Relaxed structures: Ni2Si on InGaAs2(110)

The contact is strained to fit the semiconductor's face, in one or more orientations, and the learned potential PET-MAD chose the terminations. DFT then relaxed each cell, with the semiconductor's middle held.

A periodic cell with two interfaces (As39Ga18In19Ni72Si32), relaxed in r2SCAN:
180
Lattice="4.1541 5.9201 0 -8.3083 5.9201 0 -1.9704 4.5352 40.7681" pbc="T T T"
Ga -4.154 5.92 1.038
Ga 0 5.92 1.038
As -6.231 7.283 1.038
As -2.077 7.283 1.038
As 2.077 7.283 1.038
Ga -4.154 11.84 1.038
In -2.077 2.96 3.116
As -4.154 4.557 3.116
As 0 4.557 3.116
In -6.231 8.88 3.116
In -2.077 8.88 3.116
As -4.154 10.478 3.116
Ga -4.154 5.92 5.193
Ga 0 5.92 5.193
As -6.231 7.283 5.193
As -2.077 7.283 5.193
As 2.077 7.283 5.193
Ga -4.154 11.84 5.193
In -2.035 3.046 7.211
As -4.22 4.487 7.234
As 0.043 4.624 7.252
In -2.132 8.797 7.307
In -6.228 8.907 7.274
As -4.133 10.476 7.313
Ga -4.332 5.815 9.3
Ga 0.13 5.977 9.335
As -2.158 7.064 9.299
As 2.198 7.379 9.26
As -6.261 7.363 9.389
Ga -4.117 11.801 9.453
In -1.042 2.75 11.333
In -2.817 8.539 11.319
As -5.159 4.741 11.436
As 0.738 4.772 11.363
In -6.159 8.211 11.946
In 0.034 8.221 12.222
As -4.228 11.276 12.194
As -2.213 5.308 12.483
Ni -6.283 5.84 13.17
Ni -0.043 5.883 13.26
Ni -4.151 9.114 13.283
Ni -2.106 3.124 13.511
Ni -8.397 7.409 13.568
Ni -6.203 10.579 13.609
Ni -4.154 4.673 13.877
Ni -2.182 7.45 13.872
Si 1.965 6.833 14.334
Si -4.355 6.911 14.309
Si 0.036 3.724 14.401
Si -2.096 9.694 14.444
Ni -6.242 8.198 14.674
Ni -4.03 11.126 14.778
Ni -1.868 5.149 14.875
Ni 0.078 8.118 14.866
Ni -5.81 5.708 15.632
Ni 0.517 5.629 15.661
Ni -3.749 8.659 15.671
Ni -1.571 2.654 15.756
Si -5.6 9.989 15.919
Si -3.417 3.997 16.043
Si -7.659 7.016 15.993
Si -1.35 6.943 16.103
Ni -3.519 6.273 16.599
Ni -7.643 9.223 16.678
Ni -1.434 9.238 16.664
Ni -5.57 12.171 16.655
Ni -5.602 7.752 17.261
Ni -3.502 10.709 17.295
Ni -1.424 4.784 17.4
Ni 0.647 7.74 17.411
Si -5.554 5.519 17.881
Si 0.741 5.47 17.901
Si -3.49 8.471 17.898
Si -1.342 2.502 17.953
Ni -3.73 4.208 18.292
Ni -7.807 7.106 18.29
Ni -1.664 7.168 18.32
Ni -5.725 10.064 18.26
Ni -4.066 6.668 19.16
Ni -8.132 9.581 19.168
Ni -1.986 9.633 19.172
Ni -6.064 12.522 19.175
Si -6.297 8.26 19.511
Si -4.227 11.213 19.516
Si -2.226 5.35 19.553
Si -0.148 8.32 19.557
Ni -2.142 3.078 20.086
Ni -0.065 6.041 20.078
Ni -6.278 6.027 20.151
Ni -4.2 8.986 20.152
Ni -2.127 7.515 20.829
Ni -6.291 10.466 20.838
Ni -0.055 10.464 20.826
Ni -4.207 13.442 20.842
Si -0.151 3.88 21.377
Si -4.223 6.775 21.441
Si 1.942 6.823 21.387
Si -2.158 9.745 21.448
Ni -1.985 5.189 21.804
Ni -6.066 8.092 21.758
Ni 0.106 8.136 21.809
Ni -3.997 11.066 21.761
Ni 0.423 5.689 22.628
Ni 2.501 8.644 22.621
Ni -3.654 8.581 22.691
Ni -1.572 11.552 22.69
Si -5.501 9.908 23
Si -3.421 12.873 23.022
Si -1.399 6.997 23.07
Si 0.674 9.944 23.069
Ni -7.654 9.218 23.516
Ni -5.586 12.187 23.548
Ni -3.51 6.269 23.69
Ni -1.44 9.235 23.682
Ni -3.499 10.699 24.245
Ni -1.425 4.784 24.308
Ni -5.575 7.741 24.276
Ni 0.654 7.748 24.371
Si -5.474 14.322 24.845
Si -7.535 11.38 24.854
Si -3.538 8.521 25.008
Si -1.474 11.475 25.012
Ni -5.715 10.039 25.232
Ni -1.682 7.217 25.284
Ni 0.375 10.151 25.284
Ni -3.62 13.014 25.272
Ni -8.129 9.563 26.032
Ni -6.016 12.525 26.099
Ni -4.149 6.733 26.229
Ni -2.065 9.685 26.263
Si -2.175 5.324 26.46
Si -4.11 11.127 26.495
Si -6.245 8.225 26.601
Si -0.167 8.362 26.608
Ni -0.024 6.104 26.998
Ni 2.017 8.983 27.054
Ni -4.177 8.945 27.49
Ni -2.101 11.954 27.48
Ni -6.263 10.476 27.557
Ni -2.123 7.418 27.714
Ni 0.021 10.48 27.717
Ni -4.181 13.429 27.66
Ga -8.375 9.797 28.394
As -6.32 12.724 28.45
As -4.185 6.698 28.701
Ga -1.947 9.626 28.811
As -1.011 6.154 29.301
Ga -2.593 4.169 29.386
As -4.999 10.166 29.363
As -3.417 12.155 29.424
In -4.015 7.444 31.367
As -1.993 9.141 31.351
In -0.036 7.384 31.452
As 2.037 8.982 31.523
As -5.995 9.199 31.509
In -4.005 13.616 31.49
Ga -2.028 4.507 33.524
As -4.069 5.882 33.475
Ga -1.994 10.44 33.468
As -8.238 11.75 33.526
As -4.013 11.884 33.488
Ga -6.072 10.53 33.561
In -4.047 7.495 35.575
In 0.107 7.495 35.575
As -6.124 9.093 35.575
As -1.97 9.093 35.575
In -4.047 13.415 35.575
As -6.124 15.013 35.575
Ga -1.97 4.535 37.652
As -4.047 5.898 37.652
Ga -6.124 10.455 37.652
Ga -1.97 10.455 37.652
As -8.202 11.818 37.652
As -4.047 11.818 37.652
In -4.047 7.495 39.73
In 0.107 7.495 39.73
As -6.124 9.093 39.73
As -1.97 9.093 39.73
In -4.047 13.415 39.73
As -6.124 15.013 39.73

A periodic cell with two interfaces (As52Ga28In24Ni96Si48), relaxed in r2SCAN:
248
Lattice="8.3083 0 0 0 11.8402 0 -2.5147 3.2754 42.4757" pbc="T T T"
As 2.077 1.363 1.038
As 6.231 1.363 1.038
Ga 0 5.92 1.038
Ga 4.154 5.92 1.038
As 2.077 7.283 1.038
As 6.231 7.283 1.038
Ga 0 11.84 1.038
Ga 4.154 11.84 1.038
In 2.077 2.96 3.116
In 6.231 2.96 3.116
As 0 4.557 3.116
As 4.154 4.557 3.116
In 2.077 8.88 3.116
In 6.231 8.88 3.116
As 0 10.478 3.116
As 4.154 10.478 3.116
As 2.077 1.363 5.193
As 6.231 1.363 5.193
Ga 0 5.92 5.193
Ga 4.154 5.92 5.193
As 2.077 7.283 5.193
As 6.231 7.283 5.193
Ga 0 11.84 5.193
Ga 4.154 11.84 5.193
As -0.023 4.54 7.248
As 4.138 10.457 7.249
In 6.215 2.939 7.295
In 2.08 2.982 7.262
As 4.165 4.563 7.254
In 2.066 8.852 7.296
In 6.231 8.877 7.282
As 0.003 10.474 7.255
As 2.085 1.401 9.349
Ga -0.043 5.887 9.326
Ga 4.183 5.929 9.324
Ga 4.12 11.829 9.306
Ga 0.013 11.891 9.285
As 6.198 1.334 9.379
As 2.054 7.22 9.353
As 6.243 7.32 9.388
As 4.062 10.396 11.321
As 0.046 10.556 11.343
In 2.082 3.067 11.384
As -0.095 4.478 11.377
As 4.211 4.575 11.393
In 1.988 8.807 11.445
In 6.253 9.018 11.43
In 6.18 2.845 11.541
Ga 4.131 5.947 13.44
As 1.859 7.119 13.45
Ga 0.357 11.793 13.412
As 2.303 1.546 13.548
As 6.316 7.504 13.525
Ga 3.999 11.547 13.452
As 6.109 1.101 13.603
Ga -0.212 5.62 13.555
Ni 2.19 11.445 15.167
Ni -0.791 3.971 15.328
Ni 2.009 8.525 15.319
Ni 4.725 4.741 15.448
Ni 4.845 7.662 15.363
Ni -0.797 12.354 15.36
Si 5.634 2.598 15.534
Si 3.834 9.851 15.635
Si 0.273 10.22 15.639
Si 0.821 2.205 15.67
Ni 3.223 2.244 15.705
Ni -0.899 8.145 15.707
Ni 4.772 12.143 15.709
Ni 0.633 6.271 15.768
Si 3.037 6.343 15.849
Ni 6.125 10.131 15.837
Ni 1.944 4.285 15.853
Si 6.545 5.956 15.869
Ni -0.899 2.121 17.26
Si 0.89 7.982 17.345
Ni 0.727 12.115 17.338
Si 3.022 12.397 17.297
Si 3.594 3.954 17.401
Si 0.279 4.545 17.402
Ni 3.527 8.145 17.447
Si 5.826 8.477 17.444
Ni 1.975 10.018 17.354
Si 6.404 11.846 17.424
Ni 6.284 4.196 17.525
Ni 4.863 1.973 17.617
Ni 4.74 6.048 17.572
Ni 1.69 2.645 17.727
Ni -0.602 9.848 17.728
Ni 4.467 10.572 17.707
Ni 2.063 5.98 17.817
Ni -0.981 6.676 17.797
Si 6.262 2.298 19.376
Ni -0.141 3.485 19.378
Ni 4.689 3.997 19.415
Ni 1.925 7.948 19.431
Si 0.789 10.183 19.447
Ni 2.655 11.434 19.36
Ni -0.794 11.843 19.421
Si 0.939 13.269 19.427
Ni 3.234 2.006 19.524
Si 6.436 5.434 19.482
Si 3.509 6.271 19.51
Ni 5.415 7.494 19.467
Si 3.688 9.363 19.459
Ni 5.981 9.907 19.542
Ni 5.037 12.177 19.52
Ni 2.226 4.274 19.555
Ni 0.415 5.945 19.631
Ni -0.516 8.244 19.61
Ni -0.759 1.724 21.276
Ni 6.609 4.012 21.31
Ni 2.013 9.614 21.34
Si 6.275 11.618 21.345
Ni 1.077 11.898 21.304
Si 3.326 12.454 21.332
Ni 5.062 2.053 21.358
Ni 1.59 2.521 21.359
Si 3.507 3.703 21.355
Si 0.551 4.524 21.358
Ni 4.768 5.655 21.358
Ni 2.269 6 21.412
Ni -1.21 6.512 21.41
Si 0.742 7.67 21.401
Ni 3.831 7.954 21.362
Si 6.089 8.542 21.384
Ni -0.474 9.97 21.411
Ni 4.352 10.431 21.382
Si 6.335 2.239 23.221
Ni -0.071 3.417 23.227
Ni 4.779 3.902 23.236
Ni 2.702 11.308 23.219
Ni -0.757 11.812 23.217
Si 0.973 13.224 23.239
Ni 3.218 1.962 23.251
Ni 2.276 4.254 23.271
Si 6.501 5.329 23.254
Ni 0.441 5.92 23.259
Si 3.559 6.205 23.275
Ni 5.479 7.376 23.26
Ni 2.007 7.867 23.279
Ni -0.484 8.224 23.311
Si 3.746 9.287 23.276
Ni 6 9.878 23.286
Si 0.793 10.137 23.304
Ni 5.049 12.147 23.265
Ni 5.095 2.007 25.124
Ni 1.614 2.486 25.15
Ni 6.606 3.978 25.125
Si 0.59 4.52 25.093
Ni 4.802 5.619 25.127
Ni -1.161 6.475 25.138
Ni 3.835 7.918 25.134
Si 6.12 8.516 25.132
Ni 1.072 11.864 25.108
Si 3.346 12.389 25.105
Ni -0.75 13.514 25.078
Si 3.533 3.678 25.155
Ni 2.344 5.938 25.189
Si 0.766 7.638 25.205
Ni 2.045 9.587 25.184
Ni 4.4 10.373 25.195
Si 6.328 11.548 25.152
Ni -0.391 9.866 25.273
Ni -0.087 3.331 26.884
Ni 0.538 5.867 26.895
Ni 5.431 7.321 26.894
Ni 3.351 13.764 26.889
Ni 4.796 3.982 27.05
Ni 6.12 9.818 27.022
Ni 2.635 11.302 26.992
Ni -0.693 11.861 27.006
Si 6.28 2.167 27.077
Ni 2.303 4.111 27.138
Si 6.636 5.403 27.084
Ni 2.051 7.898 27.056
Ni 5.022 12.017 27.078
Si 1.12 13.22 27.121
Si 3.557 6.079 27.157
Si 3.882 9.29 27.151
Ni -0.467 8.065 27.31
Si 0.747 10.035 27.298
Ni -1.699 3.878 28.757
Ni 1.957 5.929 28.841
Si 0.636 4.119 28.869
Ni 3.772 7.705 28.87
Si 6.107 8.106 28.902
Ni 2.428 9.776 28.923
Si 6.399 11.944 28.895
Ni -0.468 13.715 28.926
Ni 4.828 13.781 28.921
Ni 2.201 2.3 29.013
Ni 0.966 11.777 29.015
Si 3.741 3.945 29.079
Ni 5.395 5.945 29.064
Si 1.019 7.929 29.133
Ni -0.817 9.92 29.14
Ni 4.919 10.208 29.137
Si 3.307 12.065 29.065
Ni -0.495 6.184 29.156
As 3.548 5.837 30.497
Ga 6.293 2.505 30.759
Ga 0.886 13.695 30.837
As -1.665 5.079 30.861
As 3.749 10.512 31.127
Ga 6.111 9.483 31.182
As 0.061 10.8 31.164
Ga 1.722 9.056 31.264
In -0.44 6.219 32.959
In 3.869 6.283 33.087
As 5.899 7.961 33.124
In 3.654 12.229 33.115
As 5.765 13.754 33.113
As 1.525 13.72 33.211
As 1.693 7.709 33.263
In -0.549 12.119 33.372
As 3.75 4.644 35.148
As -0.454 4.686 35.135
Ga 1.617 3.343 35.216
Ga 5.818 3.282 35.198
Ga 1.658 9.175 35.232
Ga 5.756 9.199 35.237
As 3.7 10.577 35.181
As -0.447 10.46 35.316
In -0.438 6.235 37.283
In 3.717 6.235 37.283
As 1.639 7.833 37.283
As 5.794 7.833 37.283
In -0.438 12.156 37.283
In 3.717 12.156 37.283
As 1.639 13.753 37.283
As 5.794 13.753 37.283
Ga 1.639 3.275 39.36
Ga 5.794 3.275 39.36
As -0.438 4.638 39.36
As 3.717 4.638 39.36
Ga 1.639 9.196 39.36
Ga 5.794 9.196 39.36
As -0.438 10.558 39.36
As 3.717 10.558 39.36
In -0.438 6.235 41.437
In 3.717 6.235 41.437
As 1.639 7.833 41.437
As 5.794 7.833 41.437
In -0.438 12.156 41.437
In 3.717 12.156 41.437
As 1.639 13.753 41.437
As 5.794 13.753 41.437

A periodic cell with two interfaces (As39Ga21In18Ni64Si31), relaxed in r2SCAN:
173
Lattice="4.1541 5.9201 0 -8.3083 5.9201 0 -2.4356 0.0627 41.1363" pbc="T T T"
Ga -8.308 5.92 1.038
Ga -4.154 5.92 1.038
Ga 0 5.92 1.038
As -6.231 7.283 1.038
As -2.077 7.283 1.038
As 2.077 7.283 1.038
In -2.077 2.96 3.116
As -4.154 4.557 3.116
As 0 4.557 3.116
In -6.231 8.88 3.116
In -2.077 8.88 3.116
As -4.154 10.477 3.116
As -2.077 1.363 5.193
Ga -8.308 5.92 5.193
Ga -4.154 5.92 5.193
Ga 0 5.92 5.193
As -6.231 7.283 5.193
As -2.077 7.283 5.193
As -4.142 4.516 7.217
In -6.253 8.904 7.238
In -2.065 2.916 7.337
As -0.01 4.569 7.267
In -2.088 8.873 7.298
As -4.172 10.481 7.253
Ga -4.175 5.912 9.231
As -6.266 7.205 9.219
Ga -8.393 5.942 9.308
Ga 0.045 5.925 9.346
As -2.067 7.219 9.34
As -2.096 1.454 9.535
As -4.087 10.317 11.212
As -4.244 4.643 11.304
In -6.209 8.771 11.257
As 0.069 4.518 11.393
In -1.948 8.689 11.498
In -2.137 3.066 11.791
Ga -4.714 5.891 13.345
As 0.261 7.75 13.443
Ga 1.115 5.304 13.485
As -7.241 7.673 13.502
Ga -4.192 11.056 13.51
As -3.228 7.818 13.704
Ni -6.585 5.845 15.065
Ni -2.872 3.072 15.225
Ni 0.74 3.494 15.243
Si -0.935 1.81 15.319
Si -1.241 4.763 15.325
Ni 2.74 5.396 15.35
Ni -3.042 6.047 15.332
Si -5.656 8.012 15.332
Ni -1.326 8.193 15.323
Ni -3.784 9.366 15.343
Si -4.776 4.495 15.371
Ni 0.431 6.392 15.45
Si -8.124 5.106 16.985
Ni -5.017 6.552 17.031
Ni -7.56 7.412 17.007
Si -2.951 7.818 16.998
Ni -6.089 4.03 17.122
Si 1.012 4.934 17.09
Si 0.145 8.04 17.123
Ni -5.613 9.305 17.13
Ni -1.942 1.06 17.204
Ni -0.972 3.476 17.191
Ni -1.337 6.165 17.208
Ni -3.384 4.458 17.26
Si -5.815 7.765 18.848
Ni -3.742 9.141 18.819
Si -0.61 1.757 18.912
Ni 0.907 3.531 18.915
Si -4.893 4.826 18.913
Ni -6.994 5.749 18.864
Ni -3.281 6.535 18.881
Ni -5.414 11.181 18.907
Ni -2.738 2.699 18.957
Si -1.709 4.8 18.974
Ni 0.394 6.147 19.018
Ni -1.246 8.28 18.953
Ni -1.834 1.036 20.716
Ni -0.858 3.588 20.748
Ni -6.092 4.069 20.707
Ni -3.449 4.393 20.711
Si 1.265 4.867 20.721
Si -8.165 5.004 20.689
Ni -1.488 6.26 20.722
Ni -5.078 6.499 20.678
Ni -7.518 7.417 20.702
Si -3.064 7.947 20.683
Si 0.191 7.887 20.727
Ni -5.465 9.096 20.69
Si -0.603 1.769 22.518
Ni -2.713 2.704 22.494
Ni 0.995 3.453 22.493
Si -4.885 4.826 22.504
Si -1.77 4.838 22.478
Ni -6.993 5.741 22.534
Ni 0.362 6.114 22.47
Ni -3.327 6.564 22.512
Si -5.744 7.715 22.531
Ni -1.252 8.304 22.486
Ni -3.734 9.17 22.54
Ni -5.418 11.174 22.505
Si -3.978 1.973 24.232
Ni -0.86 3.598 24.205
Ni -3.414 4.443 24.227
Ni -1.825 1.026 24.286
Ni -6.092 4.068 24.292
Si 1.239 4.871 24.27
Ni -1.457 6.214 24.253
Si -8.204 4.999 24.359
Ni -5.037 6.532 24.395
Ni -7.552 7.41 24.37
Si -2.988 7.916 24.351
Ni -5.515 9.106 24.353
Ni -2.724 2.728 25.916
Ni 0.377 6.19 25.883
Ni -1.238 8.239 26
Ni 0.837 3.493 26.072
Si -4.804 4.69 26.07
Si -1.627 4.764 26.093
Ni -6.904 5.689 26.09
Ni -3.153 6.46 26.132
Si -0.741 1.701 26.238
Si -5.828 7.816 26.244
Ni -3.794 9.088 26.199
Ni -5.469 11.267 26.169
Ni -3.451 4.09 27.758
Si 0.755 4.994 27.791
Ni -4.987 6.272 27.756
Ni -1.004 3.428 27.852
Ni -6.058 3.922 27.877
Si -8.084 4.934 27.9
Ni -1.182 6.343 27.857
Ni -7.45 7.325 27.911
Ni -2.751 1.322 27.975
Si -2.97 7.791 28.009
Ni -5.749 9.503 27.993
As -4.605 2.404 28.984
As -0.812 1.7 29.505
Ga -2.186 5.057 29.484
As -4.898 7.884 29.505
Ga -6.349 5.658 29.602
Ga -5.982 11.322 29.649
In -4.563 2.971 31.631
In -0.417 2.971 31.789
As -6.594 4.659 31.823
As -2.481 4.592 31.87
In -4.519 8.966 31.886
As -6.637 10.508 31.866
As -0.357 7.37 33.802
Ga -6.587 5.988 33.892
Ga -2.409 5.996 33.894
Ga 1.709 5.989 33.886
As -8.667 7.327 33.876
As -4.496 7.318 33.89
In -4.513 3.023 35.944
In -0.359 3.023 35.944
As -6.59 4.62 35.944
As -2.436 4.62 35.944
In -4.513 8.943 35.944
As -6.59 10.54 35.944
Ga -6.59 5.983 38.021
Ga -2.436 5.983 38.021
Ga 1.719 5.983 38.021
As -8.667 7.346 38.021
As -4.513 7.346 38.021
As -0.359 7.346 38.021
In -4.513 3.023 40.098
In -0.359 3.023 40.098
As -6.59 4.62 40.098
As -2.436 4.62 40.098
In -4.513 8.943 40.098
As -6.59 10.54 40.098
